Relaxed surfaces of Ca4LaBiTa2O12 (P21)

Miller indices refer to the conventional cell with roughly a = 11.3 Å, b = 5.9 Å, c = 8.2 Å, beta = 90.5°. A slab's termination, or an adsorbate's site, needn't be the most stable one. Unless it was free, the lattice is the bulk crystal's, which may come from another functional.

A (001) slab (4 Bi, 16 Ca, 4 La, 48 O and 8 Ta atoms), relaxed in r2SCAN:
80
Lattice="5.9127 0 0 0 11.2705 0 0 0 32.2507" pbc="T T F"
O 2.624 9.247 7.912
O 5.593 7.632 8.087
La 0.311 9.874 8.189
Bi 3.342 7.323 8.282
O 1.393 0.513 9.152
O 1.828 6.169 9.616
O 4.923 5.375 9.715
O 4.87 11.084 9.65
Ta 0.087 6.901 9.949
Ca 2.984 4.166 10.01
Ca 2.879 10.17 10.024
O 4.035 7.995 10.247
O 0.888 8.809 10.228
Ta 0.062 1.314 10.329
O 1.219 2.862 10.631
O 4.418 2.436 10.661
Ca 5.627 4.259 11.894
O 0.282 6.593 11.852
O 0.48 0.547 11.963
Ca 5.542 9.615 11.952
Ca 2.7 1.659 12.12
Ca 2.66 7.097 12.051
O 3.298 4.85 12.188
O 3.331 10.697 12.215
O 4.085 8.385 13.501
O 1.321 8.966 13.476
O 1.283 3.362 13.569
O 3.937 2.576 13.764
Ta 2.955 9.927 13.921
Ca 5.912 1.474 14.038
Ta 2.96 4.251 14.02
Ca 0.008 7.085 14.051
O 2.059 6.048 14.424
O 1.826 0.184 14.61
O 4.759 5.128 14.56
O 4.527 10.973 14.726
O 2.684 9.158 15.947
O 2.763 3.746 15.969
La 3.255 1.407 16.107
Bi 0.201 4.368 16.127
Bi 3.158 7.04 16.123
La 0.299 10.001 16.143
O 5.64 2.25 16.303
O 5.719 7.662 16.281
O 1.57 0.436 17.524
O 4.782 11.225 17.641
O 1.803 6.281 17.691
O 5.015 5.36 17.827
Ca 2.964 4.323 18.199
Ta 0.003 7.158 18.23
Ca 2.956 9.935 18.213
Ta 5.912 1.481 18.329
O 0.98 8.832 18.487
O 1.128 3.023 18.749
O 4.24 8.047 18.681
O 4.278 2.442 18.775
O 0.374 0.712 20.035
O 0.342 6.559 20.063
Ca 5.656 9.749 20.131
Ca 5.617 4.311 20.2
Ca 2.585 1.794 20.299
O 3.437 10.861 20.288
O 3.238 4.815 20.399
Ca 2.67 7.15 20.356
O 4.175 8.546 21.619
O 1.462 8.972 21.59
Ta 3.018 10.094 21.921
O 3.845 2.599 22.023
O 1.078 3.414 22.004
Ca 5.835 1.238 22.226
Ca 0.027 7.243 22.241
Ta 3.043 4.508 22.302
O 1.967 6.033 22.536
O 1.914 0.324 22.601
O 4.784 5.239 22.635
O 4.349 10.895 23.099
Bi 0.386 4.085 23.968
La 3.267 1.535 24.062
O 2.636 3.777 24.163
O 5.581 2.161 24.338

A (100) slab (2 Bi, 8 Ca, 2 La, 24 O and 4 Ta atoms), relaxed in r2SCAN:
40
Lattice="5.9127 0 0 0 8.1574 0 0 0 26.2265" pbc="T T F"
O 5.108 1.71 8.026
O 4.594 6.563 8.137
O 3.344 4.196 8.438
Bi 0.087 8.097 8.64
Ca 3.043 1.96 8.823
Ca 5.628 3.815 8.803
Ta 3.053 5.934 9.168
O 2.714 7.898 9.515
O 1.183 5.54 9.581
O 1.186 2.498 10.162
O 4.265 2.504 10.74
O 5.66 0.101 10.831
O 3.816 5.667 10.836
Ta 0.025 2.098 11.648
Ca 0.079 6.034 11.571
Ca 2.656 3.824 11.697
La 3.274 8.125 11.8
O 0.313 3.875 12.348
O 1.622 1.43 12.746
O 1.822 6.633 13.027
O 4.778 1.429 13.2
O 4.578 6.632 13.48
O 3.269 4.188 13.879
La 0.317 8.095 14.426
Ca 5.612 4.239 14.53
Ta 2.982 5.964 14.578
Ca 3.035 2.028 14.656
O 0.86 2.395 15.39
O 2.703 7.962 15.396
O 1.308 5.558 15.487
O 4.142 5.564 16.064
O 4.14 2.522 16.645
O 5.671 0.165 16.711
Ta 0.097 2.129 17.058
Ca 2.672 4.248 17.423
Ca 0.087 6.102 17.403
Bi 3.043 8.123 17.586
O 0.387 3.866 17.789
O 1.638 1.5 18.089
O 2.151 6.353 18.201

A (101) slab (4 Bi, 16 Ca, 4 La, 48 O and 8 Ta atoms), relaxed in r2SCAN with the first 40 atoms held:
80
Lattice="5.9127 0 0 0 13.9407 0 0 0 30.3171" pbc="T T F"
O 1.129 8.67 12.174
O 3.374 11.266 12.455
O 4.262 8.261 12.574
Ca 5.626 10.555 12.613
Ca 0.008 0.111 12.679
La 0.283 3.728 12.66
O 1.568 5.921 12.806
Ta 5.9 7.218 12.792
O 2.668 2.961 13.007
O 4.754 5.596 13.161
O 2.061 13.46 13.6
O 5.747 1.927 14.147
Ca 2.62 8.446 14.243
Ta 2.968 11.734 14.307
O 4.785 12.768 14.256
Bi 3.16 1.303 14.355
Ca 2.937 4.88 14.415
O 1.297 10.747 14.408
O 0.328 7.651 14.623
O 3.907 10.197 15.028
O 0.95 4.207 15.289
O 3.285 6.753 15.694
O 4.253 3.657 15.909
Ca 5.893 9.524 15.902
Ta 0.012 2.669 16.01
Bi 0.204 13.101 15.962
O 1.829 1.635 16.061
Ca 5.577 5.958 16.074
O 2.791 12.477 16.17
O 5.017 0.943 16.717
O 1.798 8.807 17.156
O 5.624 11.443 17.31
Ta 2.944 7.186 17.525
O 4.524 8.482 17.511
Ca 2.965 0.352 17.638
Ca 2.669 3.849 17.704
O 1.305 6.143 17.743
La 3.239 10.676 17.657
O 0.417 3.138 17.863
O 4.085 5.733 18.143
Ca 2.317 13.249 8.16
O 1.064 11.244 8.331
O 0.263 13.666 8.862
O 3.106 1.461 9.201
Bi 0.31 8.104 9.335
O 3.802 12.195 9.414
Ta 5.702 11.879 9.514
Ca 5.532 1.658 9.717
O 2.321 7.723 9.765
O 5.312 9.922 10.186
O 1.78 3.942 10.587
O 5.514 6.726 10.717
O 4.469 3.544 10.792
Ta 2.87 2.36 10.875
La 3.199 5.802 11.033
Ca 3.071 9.492 10.978
O 0.512 12.225 11.237
O 1.225 1.353 11.286
Ca 2.709 13.121 11.334
O 4.088 0.94 11.662
O 1.132 13.463 18.655
Ca 5.665 1.283 18.983
O 4.181 13.051 19.031
O 3.468 2.179 19.08
Ca 0.115 4.911 19.339
La 0.243 8.601 19.284
Ta 5.826 12.044 19.442
O 1.512 10.86 19.525
O 2.558 7.678 19.6
O 4.737 10.461 19.73
O 2.355 4.481 20.131
O 5.278 6.68 20.552
Ca 2.575 12.746 20.6
Ta 2.745 2.525 20.803
O 0.846 2.209 20.903
Bi 3.267 6.3 20.982
O 0.149 12.942 21.116
O 3.219 0.738 21.455
O 4.02 3.16 21.986
Ca 5.273 1.155 22.157
